Relaxed structures: amorphous SiO2/HfO2 with an oxide layer of 75% Ra and 25% Nd

Each slab has the added oxide between SiO2 below and HfO2 above. Learned potentials melted, quenched and relaxed it. DFT then relaxed only its middle, for up to 12 steps.

A slab (Hf24Nd2O105Ra6Si24), relaxed in r2SCAN:
161
Lattice="10.5 0 0 0 10.5 0 0 0 30" pbc="T T F"
O 7.487 4.775 5.257
O 4.785 4.361 5.366
O 6.222 2.207 5.529
O 2.153 3.563 5.726
O 9.976 4.324 5.691
O 9.567 6.902 5.722
Si 6.265 3.812 5.815
O 1.538 8.068 5.942
O 0.274 1.742 6.016
Si 8.825 5.439 6.02
O 9.984 9.557 6.111
O 6.051 10.086 6.089
O 8.296 1.01 6.183
Si 3.409 4.463 6.249
Si 0.625 3.317 6.261
O 2.889 5.972 6.271
O 4.306 8.141 6.346
Si 6.728 1.001 6.513
Si 10.488 8.053 6.46
Si 9.77 0.587 6.604
Si 2.859 7.511 6.711
Si 5.507 8.925 7.092
O 6.395 3.799 7.436
O 8.242 5.737 7.506
O 6.797 7.999 7.53
O 0.604 3.731 7.815
O 3.838 4.085 7.783
O 6.477 1.127 8.141
O 0.049 7.833 8.112
O 9.853 0.628 8.211
Si 7.15 6.618 8.324
O 2.609 7.785 8.295
Si 5.287 4.387 8.445
O 4.895 9.647 8.411
O 5.663 5.964 8.511
Si 10.338 9.489 8.9
Si 5.689 0.231 9.27
Si 1.24 3.469 9.284
O 2.321 2.254 9.541
O 2.012 4.864 9.538
O 1.304 9.67 9.521
O 7.61 7.197 9.78
Si 2.422 8.457 9.769
O 5.378 3.935 9.988
O 9.221 9.245 10.03
O 4.671 1.114 10.166
O 6.717 9.879 10.192
O 0.082 3.281 10.418
Si 7.777 8.677 10.459
O 1.657 7.26 10.629
O 3.663 8.921 10.593
Si 3.302 1.753 10.74
Si 2.153 5.772 10.847
O 3.722 5.666 11.33
Si 4.676 4.342 11.395
O 3.731 3.034 11.706
O 2.55 0.831 11.859
Si 0.163 3.753 11.976
O 1.222 5.039 11.97
O 7.603 8.394 12.054
O 9.329 4.258 12.652
O 5.648 4.446 12.669
O 0.907 2.638 12.912
Ra 4.339 9.183 12.991
O 9.901 8.707 13.206
Si 1.901 1.405 13.275
Si 8.312 8.75 13.487
O 1.965 8.232 13.568
O 5.983 1.469 13.662
O 0.957 0.236 13.935
Nd 7.771 5.285 13.892
Si 0.746 9.102 14.054
O 7.942 10.216 14.05
Hf 4.918 3.119 14.218
O 3.106 1.737 14.285
Ra 1.363 5.796 14.502
O 7.815 7.623 14.527
Si 6.755 0.597 14.797
O 3.486 4.313 14.958
O 6.48 3.982 15.2
O 5.635 10.103 15.417
O 9.251 5.547 15.566
O 0.302 8.773 15.629
O 7.484 1.44 15.949
O 3.047 9.275 15.958
O 4.804 2.276 16.243
O 0.89 3.633 16.172
Ra 10.118 0.965 16.531
Hf 2.821 3.212 16.55
Hf 4.102 0.265 16.643
Nd 8.867 7.688 16.785
Hf 6.643 3.086 17.096
Hf 1.851 8.258 17.149
O 2.457 1.372 17.177
Hf 9.95 4.67 17.285
O 0.574 6.626 17.303
O 8.643 3.185 17.598
O 3.165 6.892 17.718
O 5.926 4.65 18.05
O 8.659 9.601 18.132
O 3.324 4.077 18.234
O 8.659 5.973 18.306
O 4.704 10.216 18.414
O 1.267 9.582 18.452
O 0.685 4.304 18.804
O 6.113 2.231 18.99
Hf 2.154 5.659 18.977
Hf 5.027 4.072 19.736
O 1.989 7.34 20.05
O 7.232 7.845 20.04
Hf 4.927 0.746 20.088
Ra 1.567 2.197 20.122
Ra 4.719 7.733 20.057
Hf 8.398 9.404 20.074
O 4 2.421 20.337
Ra 8.464 2.58 20.276
Hf 8.482 6.248 20.257
O 9.833 7.943 20.283
Hf 1.115 8.999 20.374
O 3.474 5.216 20.528
O 6.701 5.046 20.715
O 10.111 0.04 20.776
O 6.745 0.094 20.771
O 3.106 10.279 20.772
O 9.896 5.082 20.909
O 1.393 3.773 22.471
O 4.895 3.77 22.47
O 8.39 3.772 22.469
O 1.397 9.023 22.476
O 4.89 9.021 22.469
O 8.392 9.021 22.472
O 4.891 1.049 22.668
O 8.392 1.048 22.666
O 1.392 1.05 22.668
O 1.393 6.301 22.666
O 4.893 6.298 22.664
O 8.393 6.3 22.666
Hf 3.142 5.186 22.952
Hf 6.642 5.186 22.953
Hf 10.142 5.188 22.953
Hf 3.141 10.436 22.957
Hf 6.64 10.436 22.954
Hf 10.142 10.437 22.957
Hf 1.392 2.523 24.056
Hf 4.892 2.524 24.057
Hf 8.391 2.524 24.054
Hf 1.394 7.772 24.058
Hf 4.893 7.773 24.054
Hf 8.393 7.773 24.057
O 3.143 3.818 24.428
O 6.642 3.82 24.43
O 10.139 3.82 24.427
O 3.146 9.068 24.434
O 6.64 9.069 24.429
O 10.141 9.069 24.432
O 3.14 1.377 24.483
O 6.642 1.378 24.479
O 10.141 1.379 24.481
O 3.144 6.625 24.479
O 6.643 6.627 24.478
O 10.143 6.627 24.48

A slab (Hf24Nd2O105Ra6Si24), relaxed in r2SCAN:
161
Lattice="10.5 0 0 0 10.5 0 0 0 30" pbc="T T F"
O 8.751 1.072 5.279
O 0.899 1.515 5.395
O 9.747 3.645 5.486
O 7.981 8.925 5.556
O 6.188 0.344 5.756
O 3.649 1.097 5.81
O 9.071 6.394 5.763
Si 9.928 2.061 5.866
Si 7.746 10.481 5.996
O 7.373 4.471 6.135
Si 8.949 4.845 6.268
Si 2.13 1.106 6.394
Si 8.864 7.868 6.438
O 10.311 8.581 6.517
Si 5.07 1.144 6.609
O 5.533 2.681 6.775
O 1.906 10.106 6.971
Si 6.373 3.944 7.285
O 9.815 1.931 7.495
O 2.064 2.247 7.527
O 8.029 0.079 7.602
O 5.334 5.141 7.626
Si 0.784 9.171 7.654
O 9.45 4.824 7.825
O 8.181 7.773 7.923
O 4.922 0.519 8.109
O 1.421 7.861 8.339
Si 9.256 0.728 8.434
O 7.304 3.575 8.579
O 10.433 10.126 8.666
O 3.167 4.187 8.776
Si 4.35 5.271 8.895
Si 2.384 2.801 8.991
O 3.718 6.763 8.974
Si 8.549 4.501 9.146
Si 2.332 7.367 9.536
Si 8.162 7.416 9.497
Si 4.792 1.015 9.651
O 7.823 5.85 9.675
O 3.439 1.869 9.785
O 1.032 2.8 9.823
O 8.729 1.303 9.855
O 6.133 1.765 10.083
O 5.192 4.954 10.235
O 9.592 7.686 10.195
O 2.543 8.794 10.265
O 1.317 6.425 10.407
O 7.098 8.284 10.354
O 9.492 4.112 10.454
O 4.627 10.341 10.757
Si 7.494 1.51 10.944
Si 0.353 3.424 11.124
Si 0.065 6.998 11.293
O 1.101 0.253 11.528
Si 1.819 9.333 11.57
O 7.349 0.053 11.678
Si 4.915 5.287 11.795
O 3.554 6.267 11.84
Si 7.098 8.981 11.817
O 1.444 4.353 11.882
O 7.648 2.66 12.028
O 0.738 8.258 12.138
O 10.41 2.402 12.301
Si 4.541 10.029 12.318
O 6.224 5.782 12.531
O 9.846 6.182 12.453
O 4.048 4.076 12.567
Si 2.704 5.046 12.622
O 5.607 8.804 12.55
O 3.059 9.324 12.628
Si 0.463 0.961 12.897
Nd 8.095 4.674 12.998
O 7.892 8.318 13.038
O 4.589 0.549 13.535
O 9.794 0.095 13.559
O 1.692 1.081 13.933
O 2.317 5.618 14.062
Nd 9.903 8.345 14.258
Hf 6.37 8.11 14.676
Hf 3.024 10.185 14.658
O 1.779 8.534 15.091
O 7.875 4.38 15.214
O 4.382 8.726 15.178
O 5.349 6.439 15.293
Hf 3.258 6.876 15.345
O 8.076 7.304 15.492
Ra 8.151 1.573 15.562
O 6.841 9.589 15.901
O 9.862 9.345 16.299
O 2.72 0.274 16.475
Hf 6.79 5.436 16.618
Ra 3.25 3.001 16.692
O 2.693 5.866 16.805
O 9.998 2.502 17.119
O 5.398 4.307 17.11
Hf 1.232 9.591 17.134
Hf 8.172 8.797 17.364
Ra 0.011 5.141 17.714
O 6.661 7.247 17.742
O 2.285 8.336 18.116
Ra 4.754 9.458 18.111
O 8.296 0.224 18.182
O 4.517 1.414 18.362
O 9.382 7.545 18.376
O 0.699 0.179 18.631
O 7.796 5.035 18.556
Hf 9.849 1.646 18.858
O 2.945 3.567 19.288
Ra 4.126 5.863 19.283
O 7.301 8.86 19.565
O 7.992 2.269 19.694
O 0.034 3.365 19.717
Hf 7.763 6.884 19.656
Hf 4.288 2.088 20.13
Hf 7.604 0.223 20.249
O 5.61 3.553 20.305
Ra 0.678 8.345 20.332
Hf 7.438 4.052 20.38
O 6.323 6.028 20.733
O 9.459 0.469 20.823
O 5.751 0.72 20.813
Hf 1.6 3.606 20.8
O 2.102 5.636 20.842
O 9.153 5.977 20.785
O 2.424 1.685 20.931
O 4.122 4.548 22.482
O 7.623 4.549 22.48
O 0.63 4.556 22.485
O 0.622 9.805 22.479
O 4.123 9.8 22.477
O 7.627 9.799 22.478
O 0.625 1.833 22.671
O 4.125 1.826 22.674
O 7.627 1.825 22.673
O 0.627 7.081 22.673
O 4.125 7.075 22.676
O 7.626 7.075 22.674
Hf 2.373 0.715 22.96
Hf 5.874 0.712 22.961
Hf 9.377 0.713 22.963
Hf 2.375 5.962 22.968
Hf 5.875 5.962 22.965
Hf 9.377 5.964 22.964
Hf 0.626 3.299 24.065
Hf 4.124 3.297 24.065
Hf 7.626 3.297 24.063
Hf 4.126 8.549 24.062
Hf 7.627 8.548 24.063
Hf 0.626 8.551 24.064
O 2.375 4.592 24.444
O 5.873 4.59 24.438
O 9.373 4.591 24.435
O 2.374 9.843 24.432
O 5.875 9.841 24.434
O 9.373 9.842 24.438
O 2.373 2.149 24.489
O 5.876 2.149 24.488
O 9.377 2.15 24.491
O 2.375 7.402 24.492
O 5.876 7.4 24.488
O 9.377 7.4 24.491

A slab (Hf24Nd2O105Ra6Si24), relaxed in r2SCAN:
161
Lattice="10.5 0 0 0 10.5 0 0 0 31" pbc="T T F"
O 8.5 3.417 5.411
O 6.526 1.433 5.929
Si 7.221 2.867 6.331
O 3.839 0.305 6.499
O 5.876 3.805 6.543
Si 9.366 3.855 6.8
Si 5.399 0.698 6.896
O 0.466 3.497 7.02
O 9.153 5.465 6.953
O 6.089 9.77 7.163
O 1.533 9.385 7.35
Si 2.679 0.043 7.647
O 3.312 3.668 7.644
O 8.234 2.994 7.683
O 7.688 7.738 7.741
O 1.906 1.447 7.879
Si 1.785 3.06 7.946
Si 4.943 3.433 7.854
O 5.182 1.82 8.086
Si 8.811 6.591 8.074
O 10.291 7.312 8.266
Si 6.584 8.789 8.331
Si 1.046 8.331 8.529
O 5.672 4.279 9.034
O 2.461 7.602 8.972
O 5.242 8.067 8.953
O 3.459 9.999 8.993
O 8.081 5.749 9.271
O 1.367 3.552 9.442
O 7.314 9.8 9.38
Si 3.756 8.474 9.525
O 0.505 9.265 9.743
Si 6.791 5.001 9.982
O 5.954 1.234 10.638
Si 7.108 0.111 10.778
O 6.025 6.155 10.806
Si 0.905 3.882 10.944
O 7.131 3.758 11.014
O 4.023 7.96 11.018
O 8.43 0.979 11.06
O 10.273 2.753 11.145
O 0.352 5.378 11.27
Si 0.531 9.17 11.369
Si 6.027 2.58 11.548
O 4.561 3.249 11.462
Si 4.888 6.799 11.728
Si 9.701 1.466 11.909
O 10.184 7.885 11.906
O 2.034 9.079 11.915
O 0.02 0.067 12.011
O 2.08 3.631 12.021
O 6.841 9.643 12.07
O 3.86 5.666 12.241
Si 10.01 6.311 12.348
O 8.514 5.817 12.444
Si 3.595 4.059 12.475
O 4.353 9.982 12.818
O 6.571 2.297 13.011
O 5.562 7.547 13.002
Si 5.726 9.188 13.221
Si 2.886 9.445 13.242
O 9.496 1.997 13.421
Nd 8.071 3.871 13.537
O 0.103 6.081 13.908
O 3.734 3.778 14.013
O 2.049 10.426 14.22
O 3.096 8.196 14.278
Ra 8.686 10.188 14.571
O 6.195 9.442 14.711
Ra 1.728 2.479 15.044
O 0.117 8.49 15.076
O 6.677 4.233 15.297
Si 0.135 6.885 15.343
Ra 4.462 5.936 15.394
Hf 2.021 8.992 15.817
O 1.591 6.753 16.061
O 8.992 3.441 16.427
O 9.538 6.454 16.47
Si 7.337 3.73 16.656
O 2.605 0.19 16.791
O 0.032 1.173 16.823
O 3.234 4.1 16.918
O 8.091 10.312 17.21
O 6.94 2.309 17.328
O 3.379 7.988 17.308
Ra 5.349 10.392 17.466
O 7.415 4.948 17.734
Hf 8.887 1.545 17.811
O 0.846 8.809 17.795
Hf 9.482 4.971 17.968
O 1.063 5.061 18.078
Si 2.38 4.036 18.239
Hf 1.877 7.16 18.173
Hf 1.379 0.508 18.292
Nd 8.763 8.519 18.53
O 1.933 2.499 18.612
O 9.883 0.34 19.227
O 9.423 3.271 19.151
O 6.708 7.772 19.27
O 3.097 4.804 19.528
O 9.406 6.205 19.513
O 2.736 10.255 19.638
O 6.569 10.261 19.912
Ra 6.36 4.965 20.189
O 1.995 7.402 20.223
O 5.641 2.387 20.415
O 9.763 8.556 20.587
Ra 3.15 2.18 21.135
Hf 6.289 8.488 21.052
Hf 9.809 3.276 21.19
O 4.372 7.46 21.164
Hf 2.919 9.033 21.171
Hf 9.846 0.045 21.255
O 0.543 1.754 21.27
O 8.446 1.807 21.318
Hf 2.911 5.798 21.286
Hf 6.565 1.071 21.381
Hf 9.476 6.769 21.509
O 1.024 4.935 21.748
O 7.653 7.151 21.684
O 8.545 4.756 21.799
O 4.689 10.057 21.805
O 4.362 4.687 21.897
O 1.185 9.785 21.898
O 7.955 9.891 21.93
O 2.833 3.249 23.48
O 6.33 3.253 23.483
O 9.836 3.257 23.479
O 2.835 8.501 23.471
O 6.334 8.505 23.476
O 9.834 8.506 23.48
O 2.836 0.528 23.674
O 6.336 0.532 23.669
O 9.836 0.533 23.666
O 2.834 5.775 23.668
O 6.336 5.779 23.67
O 9.833 5.784 23.677
Hf 1.081 4.665 23.962
Hf 4.584 4.66 23.962
Hf 8.085 4.667 23.964
Hf 1.085 9.915 23.958
Hf 4.586 9.914 23.958
Hf 8.086 9.916 23.958
Hf 2.835 1.998 25.065
Hf 6.336 1.998 25.064
Hf 9.836 2 25.06
Hf 2.835 7.248 25.055
Hf 6.335 7.251 25.059
Hf 9.835 7.254 25.065
O 1.081 3.292 25.437
O 4.58 3.293 25.441
O 8.087 3.292 25.434
O 1.087 8.544 25.431
O 4.584 8.543 25.43
O 8.084 8.545 25.432
O 1.083 0.85 25.487
O 8.086 0.85 25.486
O 4.588 0.851 25.486
O 1.087 6.102 25.488
O 4.585 6.102 25.482
O 8.082 6.103 25.493

A slab (Hf24Nd2O105Ra6Si24), relaxed in r2SCAN:
161
Lattice="10.5 0 0 0 10.5 0 0 0 30" pbc="T T F"
O 1.021 2.878 5.405
O 8.848 3.365 5.385
O 9.662 0.844 5.536
O 8.934 8.699 5.532
O 3.728 3.622 5.571
O 1.872 5.429 5.592
O 8.555 5.945 5.615
O 5.6 1.878 5.873
Si 10.038 2.383 5.925
O 6.349 4.383 5.867
Si 2.183 3.877 6
Si 7.954 4.515 6.131
O 3.03 7.819 6.219
Si 5.149 3.364 6.319
Si 9.135 7.288 6.334
Si 8.817 10.15 6.267
O 4.617 9.996 6.388
O 7.244 10.468 6.384
Si 1.817 6.752 6.547
O 0.26 7.228 6.512
Si 5.798 0.552 6.764
Si 4.233 8.568 7.054
O 5.679 7.827 7.249
O 10.024 2.492 7.553
O 2.139 3.711 7.621
O 8.171 4.303 7.747
O 8.223 7.359 7.693
O 9.385 9.998 7.769
O 4.959 3.397 7.946
O 2.187 6.271 8.058
O 5.723 0.973 8.346
Si 6.803 7.678 8.418
Si 9.48 3.697 8.495
O 0.044 4.913 8.597
O 3.749 8.803 8.568
O 1.15 9.013 8.566
Si 1.66 4.864 8.654
Si 10.202 9.527 9.05
Si 5.428 2.348 9.107
O 6.38 6.439 9.37
O 7.003 8.893 9.505
Si 2.5 9.003 9.569
O 6.67 2.884 10.012
O 9.226 3.281 10
O 9.481 8.323 9.957
O 2.569 0.037 10.127
O 10.106 0.262 10.158
O 4.292 2.007 10.151
O 2.117 4.796 10.162
O 2.413 7.973 10.749
Si 8.014 8.534 10.732
Si 3.162 1.228 10.976
Si 7.972 3.04 10.979
O 2.107 2.428 11.251
Si 2.645 3.953 11.433
Nd 5.97 5.652 11.406
Si 9.374 0.407 11.624
O 4.149 4.311 11.742
Ra 0.477 6.847 11.745
O 8.15 9.833 11.671
O 7.745 7.332 11.783
O 8.519 1.796 11.867
O 7.69 4.233 12.006
O 3.728 0.767 12.43
O 1.657 4.509 12.64
O 10.352 0.181 12.851
Si 3.317 1.133 13.949
O 5.794 6.054 13.935
O 2.912 2.695 14.11
Si 2.135 4.099 14.149
O 10.385 7.921 14.14
Nd 8.017 7.484 14.268
O 2.051 0.273 14.532
Ra 8.578 3.31 14.554
O 3.224 5.259 14.564
Hf 10.41 9.966 14.752
Si 4.831 5.253 14.932
O 4.421 0.682 15.036
O 8.443 9.442 15.046
O 0.874 4.13 15.111
O 5.333 3.769 15.372
O 9.733 1.149 15.653
O 8.849 5.875 15.678
O 4.324 8.348 15.951
Ra 1.045 6.637 16.24
Hf 3.182 9.96 16.165
O 1.274 9.357 16.429
O 4.705 5.862 16.525
O 6.763 7.388 16.802
Si 5.154 7.405 16.982
Ra 0.999 2.317 17.098
Ra 7.441 10.469 17.108
Hf 5.259 3.717 17.423
O 7.315 4.054 17.403
Hf 8.294 5.989 17.556
O 3.595 0.428 17.808
O 10.084 5.077 18.037
O 3.326 3.39 18.11
O 9.011 7.815 18.363
O 5.882 2.113 18.483
O 4.704 7.89 18.46
O 9.271 1.696 18.791
O 5.098 4.985 19.021
Hf 7.779 3.049 19.25
O 8.058 5.12 19.537
Hf 3.839 1.331 19.597
O 1.66 6.02 19.601
O 6.913 9.546 19.642
Hf 3.042 4.562 19.739
O 1.854 0.949 19.753
O 1.226 3.498 19.944
Hf 10.348 5.082 20.04
Hf 8.542 8.459 20.149
Ra 1.667 8.601 20.153
Hf 5.375 8.454 20.29
Hf 0.079 1.616 20.365
Hf 6.248 5.293 20.628
O 6.967 7.202 20.615
O 4.178 10.143 20.688
O 9.663 10.175 20.743
O 3.865 3.079 20.806
O 9.389 3.28 20.818
O 6.678 3.363 20.774
O 4.332 6.651 20.885
O 9.684 6.866 20.866
O 0.259 1.512 22.484
O 5.512 1.515 22.503
O 0.259 5.007 22.488
O 5.51 5.013 22.503
O 0.26 8.512 22.486
O 5.512 8.509 22.502
O 2.984 1.511 22.691
O 8.231 1.508 22.687
O 2.985 5.007 22.693
O 8.23 5.009 22.681
O 2.986 8.512 22.692
O 8.231 8.508 22.678
Hf 4.102 3.259 22.989
Hf 9.348 3.259 22.966
Hf 4.103 6.76 22.986
Hf 9.35 6.758 22.965
Hf 4.1 10.262 22.985
Hf 9.348 10.258 22.965
Hf 1.507 1.508 24.074
Hf 6.767 1.507 24.085
Hf 1.511 5.006 24.076
Hf 6.767 5.008 24.082
Hf 1.511 8.509 24.073
Hf 6.769 8.506 24.081
O 0.217 3.258 24.441
O 0.218 6.76 24.44
O 0.215 10.264 24.439
O 2.659 3.256 24.51
O 5.473 3.263 24.462
O 7.915 3.26 24.498
O 2.658 6.759 24.502
O 5.471 6.76 24.462
O 7.916 6.759 24.497
O 2.656 10.259 24.506
O 5.471 10.262 24.457
O 7.915 10.253 24.499

A slab (Hf24Nd2O105Ra6Si24), relaxed in r2SCAN:
161
Lattice="10.5 0 0 0 10.5 0 0 0 30" pbc="T T F"
O 0.058 4.29 5.162
O 0.013 8.662 5.154
O 8.322 10.027 5.233
O 9.067 2.102 5.27
O 1.52 6.485 5.405
O 8.272 7.332 5.428
O 2.605 4.09 5.527
O 2.578 8.879 5.494
O 6.614 1.457 5.551
O 8.034 4.657 5.624
Si 9.26 3.594 5.831
Si 9.034 8.709 5.803
Si 8.101 0.973 5.906
Si 1.323 4.971 5.902
Si 1.286 8.006 5.882
O 4.821 10.1 5.917
O 4.25 2.17 6.011
O 4.728 7.453 6.048
O 4.949 4.838 6.349
Si 3.943 8.838 6.344
Si 5.319 1.043 6.407
Si 3.852 3.66 6.439
Si 8.076 6.075 6.431
Si 5.199 6.271 7.054
O 6.773 6.34 7.315
O 9.481 3.463 7.448
O 9.126 8.83 7.428
O 8.233 0.871 7.529
O 1.112 4.947 7.53
O 9.29 6.03 7.513
O 1.049 8.034 7.495
O 3.565 8.89 7.923
O 5.707 0.946 7.997
O 3.523 3.583 7.999
Si 10.117 4.784 8.152
Si 10.39 8.672 8.43
O 4.507 6.543 8.501
Si 7.152 0.854 8.748
O 1.491 1.993 8.776
O 0.301 10.152 8.921
Si 2.794 2.872 9.249
Si 4.027 7.942 9.181
Si 0.578 1.031 9.703
O 7.199 2.173 9.71
O 10.131 4.806 9.723
O 7.399 10.084 9.694
O 10.15 7.798 9.771
O 5.264 8.687 9.886
O 9.664 1.748 10.082
O 3.833 2.061 10.232
O 2.255 4.087 10.17
O 2.979 7.638 10.396
O 7.631 7.624 10.508
Si 6.666 8.93 10.593
Si 8.363 2.278 10.82
Si 9.158 7.652 11.045
O 1.331 0.883 11.071
Si 9.787 4.765 11.284
O 8.511 3.781 11.41
Si 2.127 4.223 11.757
O 9.425 6.241 11.8
Si 3.898 1.859 11.86
Si 3.225 7.172 11.98
O 0.548 4.232 12.14
O 9.407 8.829 12.137
O 6.642 9.384 12.137
O 7.921 1.428 12.168
O 2.859 5.583 12.181
O 5.404 2.384 12.407
O 3.58 0.429 12.453
O 2.933 3.042 12.529
O 4.73 7.316 12.491
Nd 1.227 9.925 12.659
O 2.244 7.964 12.982
Si 6.754 2.005 13.252
Hf 8.12 9.935 13.42
Ra 5.383 5.106 13.708
O 9.876 0.214 13.943
O 7.277 3.269 14.056
O 6.623 0.694 14.165
Ra 4.585 9.381 14.219
O 0.401 2.959 14.938
O 1.892 10.345 14.88
O 7.729 9.011 15.188
O 7.802 5.874 15.375
Hf 0.429 1.018 15.485
O 3.167 5.124 15.51
Nd 8.756 3.8 15.8
O 8.81 1.446 16.219
Hf 1.689 3.908 16.17
Ra 1.158 7.91 16.367
Hf 7.367 7.333 16.486
O 5.162 7.37 16.491
O 0.293 5.14 16.598
O 5.794 4.433 16.984
O 0.021 10.196 16.987
Hf 8.445 10.153 16.976
O 1.467 1.901 17.202
Hf 4.152 5.492 17.242
O 9.054 8.097 17.275
O 6.706 9.445 17.795
O 2.677 4.239 17.905
O 8.561 3.942 18.263
Hf 5.076 8.422 18.323
O 6.896 6.698 18.442
O 3.344 6.982 18.459
O 3.772 9.914 18.511
Hf 0.582 0.78 18.734
Hf 6.758 4.654 18.803
O 8.916 0.421 18.946
Ra 3.918 2.339 19.236
O 6.525 2.529 19.195
Ra 0.373 5.089 19.282
O 0.964 9.262 19.274
O 4.807 4.98 19.361
O 10.414 2.506 19.473
Hf 8.426 2.258 19.674
Ra 8.79 8.293 20.036
Hf 2.758 9.366 20.174
O 4.759 8.111 20.261
O 1.927 0.807 20.418
Hf 3.84 6.261 20.502
O 7.277 4.601 20.82
O 2.553 4.719 20.893
O 2.247 7.526 21.007
O 8.316 1.969 21.688
O 3.414 10.109 22.024
O 0.498 2.531 22.111
O 0.26 5.828 22.15
O 8.465 6.865 22.23
O 5.048 6.08 22.346
O 8.637 9.696 22.286
O 5.952 9.454 22.428
Hf 1.841 0.903 22.628
Hf 1.555 4.248 22.592
Hf 6.54 4.561 22.613
Hf 6.981 0.8 22.695
O 5.845 2.639 22.768
Hf 1.447 7.51 22.849
O 0.989 9.479 22.964
O 2.868 2.799 23.119
Hf 7.119 7.983 23.375
Hf 9.539 2.484 23.538
O 2.483 5.705 23.598
O 8.173 3.98 23.66
Hf 9.328 5.792 23.755
Hf 4.327 9.619 23.831
Hf 9.712 9.763 23.997
O 0.36 1.035 24.148
O 7.05 6.055 24.061
O 3.031 8.033 24.057
O 8.361 0.941 24.203
Hf 4.454 2.39 24.201
O 0.135 4.173 24.181
Hf 4.338 6.293 24.161
O 10.411 7.452 24.241
O 5.645 0.7 24.321
O 3.132 0.682 24.36
O 5.416 8.005 24.594
O 4.785 4.34 24.676
O 8.178 8.741 24.768

A slab (Hf24Nd2O105Ra6Si24), relaxed in r2SCAN:
161
Lattice="10.5 0 0 0 10.5 0 0 0 30" pbc="T T F"
O 4.976 3.59 5.324
O 7.311 4.863 5.375
O 5.118 6.359 5.384
O 6.064 8.851 5.436
O 5.819 0.955 5.525
O 8.697 2.614 5.63
O 8.28 0.032 5.656
O 0.345 1.408 5.702
O 3.318 1.573 5.802
Si 5.746 4.946 5.84
O 3.46 8.271 6.039
Si 4.845 2.131 6.076
O 9.864 5.05 6.133
Si 5.002 7.804 6.114
Si 6.719 10.214 6.061
Si 9.296 1.217 6.206
Si 8.514 4.124 6.188
Si 1.825 1.175 6.38
O 1.703 10.051 6.386
O 1.164 7.209 6.591
Si 2.095 8.552 6.866
Si 0.31 5.913 7.165
O 5.679 4.941 7.473
O 5.481 2.404 7.586
O 1.847 2.175 7.668
O 7.958 3.794 7.684
O 5.318 7.782 7.714
O 6.62 9.999 7.698
O 9.252 0.925 7.835
O 1.253 4.799 7.897
Si 6.4 3.652 8.157
O 9.771 6.56 8.19
O 2.117 8.838 8.464
Si 1.799 3.466 8.646
Si 5.643 9.071 8.647
O 8.858 8.914 8.864
O 4.357 10.012 8.965
Si 8.866 0.042 9.205
O 3.148 3.946 9.364
Si 9.311 7.462 9.399
O 0.775 2.853 9.739
Si 3.04 9.441 9.693
O 6.593 3.847 9.77
O 7.557 0.624 10.023
O 7.959 6.744 10.007
O 6.242 8.726 10.075
O 9.931 10.428 10.468
O 2.629 0.271 10.554
O 10.375 7.803 10.594
O 9.237 3.978 10.734
O 3.489 8.19 10.678
O 5.158 1.088 11.026
Si 7.653 3.883 11.026
Si 2.915 4.241 10.953
Si 7.115 7.737 10.962
Si 0.213 3.398 11.166
O 3.776 5.566 11.239
Si 6.741 0.987 11.435
O 1.383 4.582 11.43
Si 3.624 1.22 11.531
Si 9.86 9.119 11.464
O 3.329 2.838 11.642
Si 4.005 7.077 11.743
O 7.298 2.504 11.814
O 5.825 6.991 11.79
O 8.247 8.567 11.796
O 7.454 5.071 12.134
O 0.201 2.387 12.38
O 6.838 0.209 12.83
O 0.042 9.422 12.856
O 3.31 0.698 13.008
Si 6.334 5.794 13.087
O 3.64 7.307 13.249
O 5.329 4.662 13.518
Nd 1.11 0.861 13.853
O 6.835 6.811 14.175
Ra 4.663 9.486 14.402
Ra 6.989 2.641 14.554
Ra 8.535 8.687 14.635
Ra 3.155 4.848 14.865
O 1.755 2.68 15.224
O 9.652 1.474 15.381
O 2.351 10.248 15.746
O 10.319 4.805 16.09
Hf 0.191 2.879 16.284
O 6.579 9.558 16.297
O 5.048 3.6 16.392
O 8.263 7.212 16.805
O 7.83 3.768 16.997
Hf 8.939 5.502 17.374
Nd 6.167 7.881 17.647
Ra 8.48 0.456 17.736
Hf 2.42 10.023 17.657
Hf 6.044 3.955 17.947
O 0.445 2.215 18.134
O 3.808 8.644 18.054
O 0.595 9.614 18.29
O 4.948 5.516 18.735
O 7.427 5.589 18.932
O 10.131 5.688 18.928
O 3.303 0.664 19.068
O 5.819 2.457 19.34
O 6.045 9.198 19.492
O 8.848 9.202 19.645
O 8.762 2.271 19.668
Hf 0.271 2.389 20.121
O 2.192 3.025 20.177
O 2.202 8.586 20.236
Hf 0.302 9.181 20.232
Hf 4.072 9.256 20.192
Ra 2.198 5.801 20.338
Hf 3.934 2.185 20.423
Hf 5.895 5.722 20.552
Hf 8.957 5.727 20.578
Hf 7.312 2.373 20.905
Hf 7.437 9.118 20.948
O 0.176 0.55 21.015
O 7.398 7.083 21.014
O 4.766 4.019 21.141
O 10.228 4.1 21.122
O 7.393 4.375 21.126
O 4.745 7.417 21.054
O 10.234 7.368 21.121
O 4.607 0.461 21.196
O 7.256 0.506 21.396
O 3.528 2.243 22.766
O 8.779 2.239 22.765
O 3.53 5.736 22.76
O 8.777 5.741 22.76
O 3.527 9.252 22.758
O 8.776 9.251 22.756
O 0.803 2.241 22.964
O 6.053 2.238 22.954
O 0.8 5.738 22.957
O 6.051 5.734 22.961
O 0.801 9.243 22.954
O 6.05 9.238 22.958
Hf 4.934 0.488 23.246
Hf 10.184 0.491 23.249
Hf 4.94 7.486 23.248
Hf 10.188 7.491 23.244
Hf 4.935 3.985 23.251
Hf 10.187 3.988 23.252
Hf 7.518 2.236 24.347
Hf 2.273 5.738 24.343
Hf 7.523 5.735 24.346
Hf 2.272 9.243 24.341
Hf 7.523 9.24 24.343
Hf 2.271 2.24 24.352
O 3.561 0.491 24.72
O 8.81 0.488 24.721
O 3.563 3.99 24.724
O 8.81 3.99 24.72
O 3.564 7.492 24.713
O 8.815 7.492 24.713
O 1.119 0.488 24.775
O 6.367 0.488 24.772
O 1.122 3.992 24.778
O 6.37 3.984 24.776
O 1.125 7.491 24.766
O 6.376 7.486 24.772
